Relaxed point defects in In3Ga5O9N2 (P3m1)

Each is one defect in a periodic cell, named by the atoms that it adds and removes. Nearby atoms may have rearranged, and its site needn't be the most stable one. Unless it was free, the lattice is the bulk crystal's, which may come from another functional.

One Ga vacancy (Ga34In21N14O63, charge -2, atomic moments summing to 0.7 μB), loosely relaxed in r2SCAN:
132
Lattice="-8.2498 2.8578 0 -6.5999 -5.7157 0 -1.65 -2.8578 23.2065" pbc="T T T"
In -11.562 -2.865 0.013
In -8.236 -2.865 0.015
In -4.966 -2.866 0.028
In -9.898 0.015 0.014
In -6.598 0.019 0.028
In -3.284 -0.01 0.028
In -6.599 -5.716 0.138
O -9.899 -3.806 1.062
O -6.6 -3.784 1.136
O -11.546 -0.955 1.062
O -8.252 -0.953 1.062
O -4.95 -0.953 1.073
O -1.672 -0.966 1.135
O -6.575 1.893 1.136
Ga -9.905 -3.79 3.014
Ga -11.53 -0.953 3.015
Ga -8.259 -0.964 3.016
Ga -4.948 -0.951 3.032
N -6.599 -5.716 3.228
Ga -13.159 -3.842 3.252
Ga -6.587 -3.756 3.252
Ga -1.699 -0.966 3.252
N -11.513 -2.826 3.467
N -8.294 -2.842 3.465
N -4.879 -2.837 3.465
N -6.612 -0.071 3.466
N -9.89 -0.047 3.467
N -3.354 0.049 3.465
O -13.103 -3.877 5.374
O -6.589 -3.692 5.373
O -1.756 -1.002 5.373
Ga -11.564 -2.871 5.522
Ga -8.231 -2.863 5.521
Ga -4.947 -2.862 5.525
Ga -9.903 0.019 5.522
Ga -6.604 0.002 5.525
Ga -3.295 0.004 5.525
O -4.949 -0.952 5.625
O -8.262 -0.947 5.647
O -9.889 -3.801 5.65
O -11.546 -0.966 5.651
O -11.566 -2.872 7.536
O -8.231 -2.864 7.535
O -4.966 -2.86 7.537
O -9.903 0.019 7.536
O -6.593 0.013 7.536
O -3.291 -0.013 7.536
O -6.601 -5.716 7.69
In -9.904 -3.812 8.522
In -8.246 -0.957 8.523
In -4.95 -0.954 8.54
In -11.55 -0.949 8.521
In -13.227 -3.798 8.553
In -6.599 -3.841 8.556
In -1.626 -0.937 8.554
O -11.558 -4.761 9.67
O -8.306 -4.732 9.705
O -4.896 -4.733 9.705
O -9.901 -1.906 9.663
O -6.598 -1.914 9.67
O -3.295 -1.9 9.669
O -8.25 0.889 9.704
Ga -11.558 -4.761 11.586
Ga -8.262 -4.757 11.6
Ga -4.937 -4.756 11.6
Ga -9.9 -1.904 11.583
Ga -6.598 -1.913 11.587
Ga -3.295 -1.899 11.586
Ga -8.251 0.938 11.6
O -8.247 -6.667 11.689
O -13.206 -3.809 11.695
O -9.918 -3.801 11.722
O -6.6 -3.816 11.694
O -8.248 -0.973 11.719
O -4.95 -0.953 11.687
O -11.533 -0.94 11.719
O -14.853 -4.763 13.611
O -11.559 -4.768 13.609
O -8.25 -4.766 13.61
O -4.948 -4.761 13.61
O -9.9 -1.903 13.621
O -6.594 -1.908 13.611
O -3.299 -1.895 13.613
In -8.251 -6.669 14.64
In -13.201 -3.81 14.628
In -9.905 -3.809 14.618
In -6.6 -3.81 14.63
In -8.25 -0.956 14.628
In -4.95 -0.953 14.63
In -11.546 -0.947 14.627
O -11.554 -2.858 15.748
O -8.248 -2.862 15.75
O -13.201 -5.716 15.751
O -9.902 -5.708 15.752
O -6.599 -5.713 15.751
O -4.949 -2.859 15.751
O -9.898 0.003 15.756
Ga -13.199 -5.711 17.697
Ga -9.9 -5.714 17.698
Ga -6.597 -5.715 17.701
Ga -11.546 -2.854 17.693
Ga -8.25 -2.856 17.697
Ga -4.947 -2.854 17.699
Ga -9.897 0.004 17.715
N -14.843 -4.762 18.157
N -11.55 -4.763 18.161
N -8.249 -4.765 18.158
N -4.947 -4.764 18.158
N -9.899 -1.911 18.156
N -6.599 -1.906 18.158
N -3.303 -1.903 18.157
O -13.203 -5.715 20.24
O -9.899 -5.719 20.237
O -6.601 -5.719 20.229
Ga -14.853 -4.765 20.203
Ga -11.55 -4.762 20.195
Ga -8.251 -4.762 20.192
Ga -4.95 -4.766 20.191
O -11.547 -2.855 20.239
O -8.251 -2.855 20.23
O -4.947 -2.859 20.23
Ga -9.899 -1.901 20.202
Ga -6.598 -1.905 20.192
Ga -3.298 -1.908 20.203
O -9.9 0 20.181
O -9.875 -7.638 22.17
O -14.876 -4.775 22.17
O -11.548 -4.763 22.16
O -8.248 -4.753 22.157
O -4.959 -4.768 22.157
O -9.896 -1.875 22.17
O -6.59 -1.912 22.158

One In vacancy (Ga35In20N14O63, charge -3), relaxed in r2SCAN:
132
Lattice="-8.2498 2.8578 0 -6.5999 -5.7157 0 -1.65 -2.8578 23.2065" pbc="T T T"
In -11.546 -2.861 0.004
In -8.248 -2.855 0.006
In -4.949 -2.857 0.002
In -9.903 -0.002 0.005
In -6.598 -0.002 0
In -3.302 -0.001 -0.001
O -9.9 -3.812 1.128
O -6.598 -3.813 1.125
O -11.549 -0.953 1.129
O -8.248 -0.952 1.128
O -4.949 -0.952 1.127
O -1.65 -0.952 1.124
O -6.6 1.904 1.124
Ga -13.198 -3.808 3.06
Ga -9.897 -3.809 3.063
Ga -6.597 -3.811 3.063
Ga -8.246 -0.952 3.063
Ga -4.946 -0.953 3.062
Ga -1.645 -0.95 3.059
Ga -11.548 -0.949 3.063
N -6.597 -5.72 3.518
N -11.548 -2.859 3.52
N -8.248 -2.86 3.518
N -4.948 -2.86 3.519
N -9.897 -0.001 3.52
N -6.596 -0.002 3.52
N -3.297 -0.003 3.52
Ga -6.598 -5.715 5.557
O -13.201 -3.811 5.576
O -9.897 -3.809 5.575
O -6.598 -3.812 5.56
Ga -11.55 -2.858 5.552
Ga -8.246 -2.86 5.557
Ga -4.952 -2.86 5.557
O -11.551 -0.952 5.575
O -8.248 -0.956 5.574
O -4.946 -0.956 5.576
O -1.645 -0.953 5.576
Ga -9.898 -0.002 5.552
Ga -6.597 -0.002 5.552
Ga -3.296 -0.001 5.552
O -6.597 -5.703 7.515
O -11.552 -2.858 7.503
O -8.237 -2.866 7.515
O -4.96 -2.865 7.515
O -9.898 -0.001 7.503
O -6.597 -0.003 7.503
O -3.296 0.002 7.503
In -13.196 -3.813 8.597
In -9.901 -3.812 8.597
In -11.553 -0.951 8.597
In -8.247 -0.959 8.598
In -4.948 -0.95 8.597
In -1.644 -0.95 8.596
In -6.599 -3.811 8.653
O -11.548 -4.763 9.624
O -8.265 -4.765 9.648
O -4.94 -4.776 9.648
O -9.907 -1.906 9.611
O -6.591 -1.892 9.648
O -3.295 -1.898 9.611
O -8.244 0.945 9.611
O -8.223 -6.687 11.516
O -13.208 -3.846 11.538
O -9.926 -3.784 11.538
O -6.6 -3.811 11.539
O -8.277 -0.966 11.514
O -11.546 -0.921 11.515
O -4.913 -0.943 11.537
Ga -11.549 -4.763 11.646
Ga -9.923 -1.893 11.617
Ga -3.276 -1.89 11.617
Ga -8.246 0.926 11.617
Ga -8.256 -4.76 11.663
Ga -4.948 -4.769 11.664
Ga -6.593 -1.901 11.665
O -8.424 -4.863 13.507
O -4.775 -4.863 13.507
O -6.599 -1.704 13.507
O -14.859 -4.79 13.552
O -11.548 -4.763 13.592
O -9.917 -1.882 13.552
O -3.27 -1.9 13.552
In -8.213 -6.619 14.629
In -13.231 -3.765 14.62
In -9.844 -3.803 14.619
In -3.359 -3.803 14.628
In -8.225 -1.006 14.63
In -4.971 -1.003 14.619
O -9.9 0.002 15.743
O -6.595 -5.939 15.803
O -13.189 -5.71 15.761
O -9.908 -5.71 15.762
O -11.548 -2.865 15.762
O -8.446 -2.746 15.804
O -4.758 -2.744 15.802
Ga -13.201 -5.714 17.65
Ga -6.598 -5.728 17.626
Ga -4.936 -2.852 17.625
Ga -8.256 -2.849 17.626
Ga -9.898 0.002 17.639
Ga -9.896 -5.719 17.65
Ga -11.544 -2.851 17.651
N -14.848 -4.786 18.213
N -11.548 -4.764 18.186
N -8.247 -4.763 18.177
N -4.952 -4.765 18.178
N -9.914 -1.896 18.215
N -6.595 -1.911 18.177
N -3.281 -1.899 18.214
Ga -14.849 -4.772 20.178
Ga -11.549 -4.764 20.171
Ga -8.246 -4.761 20.159
Ga -4.954 -4.765 20.16
Ga -9.904 -1.904 20.179
Ga -6.596 -1.911 20.159
Ga -3.294 -1.903 20.177
O -13.191 -5.723 20.339
O -9.898 -5.707 20.339
O -6.601 -5.719 20.337
O -11.558 -2.863 20.34
O -8.248 -2.858 20.338
O -4.947 -2.86 20.338
O -9.899 -0.002 20.376
O -9.905 -7.615 22.212
O -14.84 -4.763 22.211
O -11.549 -4.764 22.212
O -8.248 -4.764 22.206
O -4.95 -4.763 22.207
O -9.902 -1.914 22.212
O -6.6 -1.907 22.206
In -9.899 -0.001 23.199

One In vacancy (Ga35In20N14O63, charge -2, atomic moments summing to 0.8 μB), relaxed in r2SCAN:
132
Lattice="-8.2498 2.8578 0 -6.5999 -5.7157 0 -1.65 -2.8578 23.2065" pbc="T T T"
In -6.6 -5.717 0.019
In -11.547 -2.862 0.016
In -8.249 -2.856 0.022
In -4.95 -2.86 0.015
In -9.902 -0.004 0.02
In -6.598 -0.005 0.02
In -3.303 -0.004 0.02
O -9.901 -3.812 1.125
O -6.598 -3.812 1.123
O -11.55 -0.955 1.123
O -8.249 -0.953 1.125
O -4.95 -0.956 1.124
O -1.651 -0.955 1.123
O -6.598 1.903 1.123
Ga -13.196 -3.809 3.068
Ga -9.897 -3.809 3.069
Ga -6.597 -3.81 3.072
Ga -8.246 -0.952 3.07
Ga -4.947 -0.954 3.07
Ga -1.646 -0.951 3.069
Ga -11.547 -0.949 3.068
N -6.597 -5.719 3.515
N -11.548 -2.859 3.517
N -8.249 -2.86 3.514
N -4.947 -2.86 3.516
N -9.898 -0.002 3.516
N -6.596 -0.002 3.516
N -3.298 -0.002 3.516
Ga -6.598 -5.714 5.558
O -13.2 -3.81 5.578
O -9.897 -3.809 5.577
O -6.598 -3.811 5.559
Ga -11.549 -2.857 5.553
Ga -8.246 -2.859 5.558
Ga -4.951 -2.859 5.558
O -11.55 -0.951 5.578
O -8.248 -0.955 5.575
O -4.947 -0.955 5.577
O -1.646 -0.952 5.578
Ga -9.898 -0.001 5.553
Ga -6.597 0 5.553
Ga -3.297 0 5.553
O -6.597 -5.701 7.518
O -11.55 -2.857 7.506
O -8.236 -2.863 7.517
O -4.96 -2.862 7.517
O -9.896 0 7.507
O -6.597 0 7.507
O -3.298 0.002 7.507
In -13.197 -3.809 8.59
In -9.899 -3.81 8.589
In -6.598 -3.808 8.647
In -8.245 -0.956 8.592
In -11.552 -0.95 8.587
In -4.949 -0.95 8.592
In -1.645 -0.948 8.588
O -11.549 -4.761 9.629
O -8.265 -4.763 9.649
O -9.906 -1.904 9.617
O -3.294 -1.898 9.618
O -8.245 0.949 9.619
O -4.936 -4.772 9.651
O -6.591 -1.887 9.654
O -8.225 -6.678 11.544
O -6.598 -3.806 11.548
O -8.273 -0.961 11.542
O -11.543 -0.919 11.547
Ga -11.55 -4.758 11.625
Ga -8.25 -4.752 11.65
O -13.208 -3.835 11.561
O -9.922 -3.783 11.56
Ga -9.917 -1.891 11.603
Ga -3.276 -1.886 11.606
O -4.914 -0.939 11.564
Ga -8.246 0.934 11.606
Ga -4.95 -4.76 11.653
Ga -6.591 -1.9 11.66
O -8.4 -4.839 13.516
O -4.796 -4.842 13.517
O -6.594 -1.727 13.52
O -14.857 -4.784 13.555
O -11.554 -4.752 13.589
O -9.909 -1.884 13.555
O -3.269 -1.891 13.56
In -8.209 -6.61 14.609
In -13.233 -3.759 14.602
In -9.855 -3.805 14.59
In -8.219 -0.997 14.597
In -4.968 -0.988 14.587
In -11.593 -0.946 14.592
O -9.905 0 15.739
O -6.593 -5.943 15.806
O -13.188 -5.714 15.759
O -9.907 -5.707 15.759
O -11.544 -2.86 15.759
O -8.464 -2.734 15.824
O -4.729 -2.729 15.826
Ga -13.205 -5.723 17.641
Ga -9.9 -5.719 17.64
Ga -6.601 -5.746 17.621
Ga -11.548 -2.872 17.639
Ga -8.25 -2.871 17.642
Ga -4.953 -2.875 17.642
Ga -9.899 -0.011 17.625
N -14.853 -4.794 18.215
N -11.551 -4.772 18.185
N -8.245 -4.771 18.179
N -4.949 -4.774 18.18
N -9.922 -1.9 18.209
N -6.597 -1.914 18.182
N -3.278 -1.9 18.206
Ga -14.853 -4.776 20.195
Ga -11.55 -4.768 20.185
Ga -8.246 -4.767 20.178
Ga -4.952 -4.771 20.18
Ga -9.903 -1.905 20.205
Ga -6.599 -1.911 20.184
Ga -3.303 -1.906 20.205
O -13.194 -5.724 20.314
O -9.899 -5.716 20.307
O -6.599 -5.723 20.305
O -11.55 -2.863 20.307
O -8.252 -2.86 20.302
O -4.95 -2.864 20.302
O -9.91 -0.002 20.335
O -9.906 -7.62 22.21
O -14.847 -4.767 22.204
O -11.547 -4.765 22.202
O -8.249 -4.766 22.197
O -4.949 -4.765 22.197
O -9.9 -1.912 22.208
O -6.6 -1.912 22.199

One interstitial O atom (Ga35In21N14O64, charge -2), loosely relaxed in r2SCAN:
134
Lattice="-8.2498 2.8578 0 -6.5999 -5.7157 0 -1.65 -2.8578 23.2065" pbc="T T T"
In -3.299 -0.002 0.003
In -8.249 2.857 0.011
O -9.898 -3.808 1.088
O -6.599 -3.805 1.087
O -11.548 -0.953 1.082
O -8.253 -0.952 1.087
O -4.95 -0.955 1.089
O -1.65 -0.956 1.092
O -6.591 1.903 1.091
Ga -13.201 -3.808 3.049
Ga -9.896 -3.81 3.034
Ga -6.596 -3.814 3.046
Ga -11.55 -0.95 3.027
Ga -4.948 -0.953 3.047
Ga -8.247 -0.948 3.032
Ga -1.645 -0.947 3.05
N -6.598 -5.718 3.47
N -11.543 -2.857 3.477
N -8.25 -2.855 3.476
N -4.945 -2.864 3.478
N -9.901 -0.007 3.478
N -6.601 -0.004 3.478
N -3.298 0.002 3.477
Ga -6.6 -5.717 5.547
O -13.209 -3.805 5.504
O -6.601 -3.824 5.507
Ga -11.552 -2.862 5.51
Ga -8.245 -2.859 5.51
Ga -4.956 -2.86 5.529
O -4.948 -0.955 5.505
O -1.639 -0.95 5.505
Ga -9.901 0.001 5.511
Ga -6.595 0.004 5.529
Ga -3.296 -0.006 5.529
O -9.897 -3.815 5.551
O -11.554 -0.955 5.56
O -8.246 -0.95 5.554
O -6.599 -5.717 7.513
O -11.568 -2.879 7.456
O -8.226 -2.868 7.456
O -4.988 -2.848 7.468
O -9.903 0.024 7.456
O -6.568 0.024 7.466
O -3.289 -0.039 7.467
In -9.92 -3.805 8.49
In -8.245 -0.977 8.487
In -11.531 -0.939 8.485
In -13.209 -3.811 8.633
In -6.596 -3.822 8.635
In -4.949 -0.955 8.559
In -1.642 -0.947 8.635
O -11.514 -4.769 9.611
O -8.344 -4.705 9.568
O -4.848 -4.712 9.566
O -9.9 -1.907 9.599
O -6.615 -1.874 9.612
O -3.32 -1.936 9.608
O -8.25 0.838 9.565
O -6.597 -5.717 11.051
Ga -5.054 -4.86 11.573
Ga -11.368 -4.807 11.613
Ga -8.113 -4.812 11.572
Ga -3.422 -2.041 11.612
Ga -9.897 -1.906 11.564
Ga -6.652 -1.733 11.613
O -4.948 -0.956 11.608
Ga -8.275 1.09 11.574
O -9.787 -3.805 11.653
O -11.597 -1.054 11.653
O -8.31 -0.862 11.651
O -12.946 -3.977 11.809
O -6.585 -3.515 11.803
O -1.916 -1.09 11.802
O -8.226 -4.766 13.596
O -4.959 -4.783 13.595
O -14.859 -4.747 13.596
O -9.898 -1.906 13.606
O -11.417 -4.831 13.682
O -3.418 -1.986 13.683
O -6.607 -1.762 13.68
In -8.285 -6.683 14.511
In -13.167 -3.839 14.506
In -6.59 -3.774 14.507
In -9.852 -3.808 14.63
In -11.567 -0.995 14.632
In -8.274 -0.918 14.633
In -4.947 -0.955 14.744
O -6.597 -5.717 15.702
O -11.546 -2.872 15.747
O -8.238 -2.851 15.748
O -13.211 -5.664 15.787
O -9.845 -5.73 15.788
O -4.988 -2.898 15.787
O -9.91 0.004 15.75
Ga -6.596 -5.715 17.592
Ga -13.204 -5.696 17.689
Ga -9.878 -5.72 17.691
Ga -11.548 -2.861 17.659
Ga -8.243 -2.857 17.66
Ga -4.962 -2.871 17.692
Ga -9.9 0.007 17.663
N -14.858 -4.752 18.169
N -11.538 -4.765 18.173
N -8.23 -4.763 18.169
N -4.952 -4.782 18.169
N -9.898 -1.909 18.159
N -6.604 -1.898 18.173
N -3.304 -1.916 18.173
Ga -14.856 -4.758 20.169
Ga -11.543 -4.762 20.173
Ga -8.239 -4.764 20.167
Ga -4.953 -4.774 20.166
Ga -9.899 -1.905 20.167
Ga -6.603 -1.902 20.174
Ga -3.301 -1.913 20.175
O -13.201 -5.709 20.269
O -9.891 -5.72 20.268
O -6.599 -5.718 20.311
O -11.546 -2.857 20.282
O -8.252 -2.857 20.275
O -4.955 -2.865 20.261
O -9.899 -0.004 20.268
O -9.9 -7.625 22.172
O -14.853 -4.772 22.175
O -11.546 -4.767 22.169
O -8.254 -4.757 22.173
O -4.944 -4.759 22.172
O -9.895 -1.901 22.174
O -6.594 -1.905 22.17
In -13.199 -5.716 23.198
In -9.897 -5.717 23.198
In -6.6 -5.715 23.187
In -11.547 -2.857 23.192
In -8.247 -2.856 23.204

One interstitial O atom (Ga35In21N14O64, charge -1, atomic moments summing to 0.9 μB), loosely relaxed in r2SCAN:
134
Lattice="-8.2498 2.8578 0 -6.5999 -5.7157 0 -1.65 -2.8578 23.2065" pbc="T T T"
O -9.898 -3.812 1.086
O -6.6 -3.81 1.086
O -11.549 -0.955 1.087
O -8.25 -0.955 1.088
O -4.948 -0.955 1.089
O -1.65 -0.956 1.091
O -6.596 1.902 1.089
Ga -13.204 -3.812 3.036
Ga -9.904 -3.816 3.028
Ga -6.601 -3.816 3.033
Ga -11.552 -0.956 3.033
Ga -8.254 -0.952 3.03
Ga -4.951 -0.958 3.037
Ga -1.65 -0.954 3.04
N -6.603 -5.721 3.481
N -11.551 -2.866 3.481
N -8.256 -2.864 3.482
N -4.954 -2.868 3.483
N -9.905 -0.008 3.485
N -6.604 -0.007 3.482
N -3.302 -0.005 3.486
Ga -6.606 -5.721 5.535
O -13.213 -3.809 5.546
Ga -11.562 -2.865 5.513
Ga -8.256 -2.865 5.503
Ga -4.957 -2.872 5.526
O -4.953 -0.969 5.546
O -1.643 -0.957 5.543
Ga -9.908 -0.004 5.524
Ga -6.602 -0.003 5.515
Ga -3.3 -0.013 5.523
O -9.912 -3.818 5.58
O -6.607 -3.824 5.555
O -11.559 -0.962 5.558
O -8.256 -0.955 5.568
O -6.604 -5.722 7.525
O -11.584 -2.862 7.488
O -8.245 -2.866 7.469
O -4.972 -2.877 7.498
O -9.925 0.01 7.485
O -6.582 0.012 7.468
O -3.286 -0.04 7.479
In -9.926 -3.808 8.491
In -11.557 -0.958 8.546
In -8.257 -0.975 8.491
In -4.949 -0.959 8.53
In -13.214 -3.833 8.601
In -6.617 -3.817 8.6
In -1.637 -0.947 8.611
O -11.511 -4.782 9.606
O -4.938 -4.763 9.634
O -8.348 -4.698 9.596
O -9.913 -1.905 9.625
O -6.609 -1.867 9.605
O -3.309 -1.927 9.63
O -8.248 0.834 9.595
O -6.752 -5.802 11.116
Ga -5.06 -4.852 11.599
Ga -11.39 -4.789 11.584
Ga -8.152 -4.695 11.594
Ga -3.408 -2.022 11.576
Ga -9.913 -1.888 11.575
Ga -6.619 -1.761 11.583
O -11.61 -1.037 11.642
O -4.937 -0.941 11.624
Ga -8.187 1 11.599
O -12.973 -3.929 11.722
O -9.817 -3.782 11.666
O -6.556 -3.56 11.723
O -8.284 -0.902 11.66
O -8.461 -6.78 11.876
O -11.453 -4.794 13.648
O -4.966 -4.781 13.586
O -14.818 -4.749 13.592
O -8.214 -4.734 13.59
O -3.36 -1.951 13.622
O -9.895 -1.889 13.593
O -6.592 -1.808 13.649
In -8.245 -6.662 14.54
In -13.163 -3.82 14.581
In -9.861 -3.799 14.623
In -6.582 -3.774 14.576
In -11.554 -0.971 14.615
In -8.25 -0.925 14.63
In -4.936 -0.941 14.688
O -6.589 -5.708 15.718
O -11.537 -2.851 15.74
O -8.238 -2.846 15.744
O -9.898 0.018 15.729
O -13.196 -5.679 15.773
O -9.846 -5.722 15.754
O -4.948 -2.873 15.76
Ga -6.592 -5.713 17.638
Ga -13.193 -5.702 17.694
Ga -9.878 -5.715 17.678
Ga -11.541 -2.853 17.67
Ga -8.24 -2.853 17.674
Ga -4.945 -2.862 17.689
Ga -9.893 0.01 17.661
N -14.849 -4.757 18.159
N -11.532 -4.762 18.157
N -8.234 -4.761 18.159
N -4.945 -4.772 18.158
N -9.892 -1.901 18.15
N -6.593 -1.902 18.16
N -3.294 -1.908 18.158
O -13.194 -5.711 20.249
Ga -14.849 -4.759 20.169
Ga -11.54 -4.761 20.17
Ga -8.241 -4.762 20.169
Ga -4.948 -4.769 20.169
Ga -9.895 -1.902 20.168
Ga -6.595 -1.904 20.172
Ga -3.295 -1.908 20.171
O -9.891 -5.717 20.258
O -6.596 -5.716 20.273
O -11.543 -2.856 20.257
O -8.247 -2.855 20.257
O -4.946 -2.861 20.253
O -9.896 -0.001 20.259
O -9.898 -7.624 22.164
O -14.848 -4.768 22.165
O -11.546 -4.765 22.163
O -8.248 -4.76 22.165
O -4.944 -4.764 22.165
O -9.897 -1.906 22.166
O -6.594 -1.905 22.163
In -13.197 -5.716 23.196
In -9.897 -5.717 23.192
In -6.597 -5.717 23.191
In -11.547 -2.859 23.196
In -8.247 -2.858 23.196
In -4.947 -2.861 23.197
In -9.898 -0.002 23.201

One interstitial N atom (Ga35In21N15O63, charge +1), loosely relaxed in r2SCAN:
134
Lattice="-8.2498 2.8578 0 -6.5999 -5.7157 0 -1.65 -2.8578 23.2065" pbc="T T T"
In -8.248 2.85 0.015
O -9.873 -3.831 1.099
O -6.597 -3.759 1.099
O -11.564 -0.981 1.106
O -4.957 -0.955 1.094
O -1.71 -1.005 1.067
O -8.258 -0.939 1.091
O -6.541 1.848 1.069
Ga -9.809 -3.818 3.02
Ga -6.595 -3.556 3.017
Ga -1.941 -1.12 2.971
Ga -11.592 -1.027 3.029
Ga -4.966 -0.953 3.015
Ga -8.295 -0.905 3.007
Ga -6.31 1.717 2.977
N -7.216 -5.509 3.2
N -14.217 -2.664 3.193
N -11.44 -2.907 3.533
N -8.265 -2.757 3.539
N -4.904 -2.797 3.542
N -9.959 -0.054 3.532
N -6.603 -0.065 3.542
N -3.389 0.007 3.536
O -6.603 -3.905 5.482
O -13.297 -3.748 5.506
Ga -11.554 -2.864 5.545
Ga -8.247 -2.853 5.55
O -1.551 -0.893 5.513
Ga -4.954 -2.862 5.555
Ga -9.898 0.018 5.554
Ga -6.616 0.02 5.569
Ga -3.288 0.002 5.552
O -9.887 -3.813 5.679
O -11.55 -0.957 5.652
O -8.257 -0.936 5.685
O -4.962 -0.943 5.718
Ga -6.6 -5.698 5.96
O -11.603 -2.897 7.525
O -8.181 -2.878 7.528
O -5.016 -2.907 7.528
O -3.226 -0.037 7.531
O -9.918 0.071 7.531
O -6.611 0.092 7.54
O -6.599 -5.705 7.769
In -9.889 -3.807 8.506
In -11.555 -0.96 8.517
In -8.259 -0.94 8.515
In -4.951 -0.95 8.482
In -13.17 -3.823 8.775
In -6.601 -3.77 8.777
In -1.683 -0.966 8.771
O -9.901 -1.905 9.633
O -11.485 -4.797 9.67
O -8.299 -4.726 9.715
O -4.897 -4.735 9.717
O -3.368 -1.939 9.673
O -6.599 -1.826 9.671
O -8.26 0.901 9.714
O -8.263 -6.668 11.597
Ga -11.533 -4.769 11.618
O -13.194 -3.82 11.594
O -6.594 -3.798 11.594
Ga -9.898 -1.904 11.594
Ga -6.6 -1.884 11.619
Ga -3.316 -1.914 11.619
Ga -4.933 -4.759 11.657
Ga -8.259 -4.749 11.656
O -9.907 -3.796 11.704
O -11.532 -0.953 11.703
O -8.259 -0.964 11.698
O -4.95 -0.951 11.703
Ga -8.257 0.94 11.656
O -11.57 -4.752 13.6
O -8.231 -4.775 13.603
O -4.968 -4.774 13.602
O -14.851 -4.743 13.603
O -9.898 -1.905 13.612
O -6.601 -1.927 13.601
O -3.282 -1.894 13.601
In -9.903 -3.808 14.615
In -11.544 -0.951 14.616
In -8.251 -0.957 14.621
In -4.951 -0.953 14.609
In -8.25 -6.668 14.671
In -13.202 -3.812 14.669
In -6.6 -3.812 14.666
O -13.204 -5.729 15.733
O -9.907 -5.708 15.732
O -11.554 -2.853 15.737
O -8.252 -2.865 15.739
O -4.94 -2.859 15.732
O -9.894 -0.001 15.741
O -6.599 -5.716 15.76
Ga -13.2 -5.721 17.674
Ga -9.904 -5.717 17.673
Ga -6.599 -5.721 17.707
Ga -11.547 -2.858 17.67
Ga -8.251 -2.862 17.673
Ga -4.942 -2.861 17.668
Ga -9.897 -0.004 17.681
N -14.847 -4.775 18.146
N -11.553 -4.767 18.141
N -8.255 -4.767 18.148
N -9.899 -1.915 18.148
N -6.596 -1.917 18.146
N -3.301 -1.91 18.143
N -4.944 -4.766 18.151
O -6.605 -5.727 20.232
Ga -14.853 -4.776 20.167
Ga -11.552 -4.772 20.153
Ga -8.256 -4.768 20.158
Ga -4.949 -4.773 20.159
Ga -9.902 -1.909 20.162
Ga -6.595 -1.913 20.155
Ga -3.295 -1.911 20.161
O -9.9 -0.007 20.236
O -13.201 -5.721 20.257
O -9.906 -5.725 20.255
O -11.547 -2.869 20.274
O -8.251 -2.861 20.272
O -4.941 -2.865 20.276
O -6.588 -1.912 22.15
O -9.876 -7.633 22.174
O -14.861 -4.779 22.174
O -11.548 -4.78 22.163
O -8.251 -4.776 22.152
O -4.971 -4.788 22.153
O -9.905 -1.894 22.169
In -11.561 -2.878 23.149
In -8.25 -2.876 23.136
In -4.954 -2.867 23.141
In -13.189 -5.728 23.171
In -9.899 -5.72 23.18
In -6.6 -5.725 23.185
